Relaxed structures: P42/mnm CoF2(101) on P42/mnm TiO2(101)

1 cell of CoF2(101) on 1 of TiO2(101), with [010] along [010]; the film is strained by −0.9% and −2.8% in the plane and +2.2% along its normal. The learned potential PET-MAD placed the film on the substrate, for up to three pairs of terminations. DFT then relaxed up to 6 Å on each side of the interface, with the rest of the substrate held and the rest of the film rigid, and the same atoms of each slab alone.

The interface (14 Co, 28 F, 32 O and 16 Ti atoms), relaxed in r2SCAN+rVV10:
90
Lattice="4.5875 0 0 0 5.4581 0 0 0 51.2" pbc="T T F"
O 0.961 1.795 6.883
O 1.33 4.523 6.884
Ti 0.228 0.342 7.689
Ti 2.066 3.07 7.689
O 3.197 1.435 8.328
O 3.683 4.165 8.329
O 0.923 0.213 9.361
O 1.37 2.943 9.361
Ti 2.401 1.361 10.041
Ti 4.48 4.089 10.039
O 3.674 2.569 10.83
O 3.206 5.298 10.83
O 1.404 1.347 11.799
O 0.891 4.076 11.8
Ti 0 2.554 12.567
Ti 2.294 5.283 12.567
O 3.689 0.998 13.323
O 3.192 3.727 13.323
O 0.898 2.507 14.296
O 1.396 5.237 14.296
Ti 0 0.952 15.052
Ti 2.294 3.681 15.052
O 3.192 2.125 15.809
O 3.689 4.854 15.809
O 0.898 0.905 16.782
O 1.396 3.634 16.782
Ti 2.294 2.078 17.538
Ti 0 4.807 17.538
O 3.192 0.522 18.294
O 3.689 3.251 18.294
O 1.396 2.032 19.267
O 0.898 4.761 19.267
Ti 2.294 0.476 20.024
Ti 0 3.205 20.024
O 3.682 1.673 20.793
O 3.199 4.402 20.793
O 1.367 0.427 21.734
O 0.928 3.156 21.734
Ti 0.047 1.638 22.522
Ti 2.248 4.367 22.523
O 3.626 0.123 23.275
O 3.257 2.852 23.276
O 0.992 1.543 24.184
O 1.303 4.272 24.184
Ti 2.388 2.59 24.933
Ti 4.494 5.319 24.932
O 3.459 1.395 25.758
O 3.423 4.125 25.758
F 0.973 0.149 26.635
F 1.321 2.877 26.635
Co 4.496 1.725 27.462
Co 2.385 4.454 27.461
F 3.291 0.498 28.419
F 3.589 3.228 28.419
F 0.951 1.827 29.261
F 1.342 4.558 29.26
Co 2.275 0.655 30.176
Co 0.018 3.385 30.175
F 3.226 2.233 31.02
F 3.654 4.962 31.02
F 1.381 0.79 32.015
F 0.912 3.52 32.014
Co 2.293 2.392 32.845
Co 4.586 5.121 32.845
F 3.676 1.265 33.676
F 3.205 3.992 33.676
F 1.381 2.538 34.693
F 0.912 5.268 34.692
Co 4.586 1.411 35.523
Co 2.293 4.139 35.523
F 3.205 0.281 36.354
F 3.676 3.013 36.354
F 0.912 1.558 37.37
F 1.381 4.285 37.371
Co 2.293 0.429 38.201
Co 4.586 3.158 38.201
F 3.205 2.029 39.032
F 3.676 4.761 39.032
F 1.407 0.499 40.056
F 0.888 3.229 40.056
Co 2.264 2.1 40.887
Co 0.03 4.83 40.886
F 3.722 1.004 41.626
F 3.162 3.732 41.625
F 1.421 2.191 42.793
F 0.874 4.92 42.794
Co 4.457 1.109 43.506
Co 2.429 3.838 43.503
F 3.735 2.677 44.328
F 3.148 5.407 44.327

The strained slab of P42/mnm CoF2(101) alone (14 Co and 28 F atoms), relaxed in r2SCAN+rVV10:
42
Lattice="4.5875 0 0 0 5.4581 0 0 0 30.72" pbc="T T F"
F 0.865 0.051 6.551
F 1.429 2.781 6.552
Co 0.113 1.621 7.358
Co 2.182 4.35 7.358
F 3.164 0.549 8.089
F 3.719 3.278 8.088
F 0.86 1.739 9.246
F 1.432 4.465 9.245
Co 2.311 0.643 10.001
Co 4.566 3.372 10.001
F 3.178 2.247 10.83
F 3.698 4.975 10.831
F 1.38 0.719 11.852
F 0.911 3.449 11.851
Co 2.292 2.32 12.681
Co 4.585 5.05 12.682
F 3.675 1.194 13.513
F 3.204 3.92 13.513
F 1.38 2.466 14.53
F 0.911 5.197 14.529
Co 4.585 1.339 15.36
Co 2.292 4.068 15.36
F 3.204 0.21 16.191
F 3.675 2.941 16.191
F 0.911 1.486 17.207
F 1.38 4.214 17.208
Co 2.292 0.358 18.038
Co 4.585 3.087 18.038
F 3.204 1.958 18.869
F 3.675 4.689 18.869
F 1.406 0.427 19.893
F 0.887 3.158 19.893
Co 2.263 2.029 20.723
Co 0.029 4.759 20.723
F 3.721 0.933 21.463
F 3.161 3.661 21.462
F 1.42 2.12 22.63
F 0.874 4.849 22.631
Co 4.456 1.037 23.343
Co 2.428 3.767 23.34
F 3.734 2.606 24.165
F 3.148 5.336 24.163
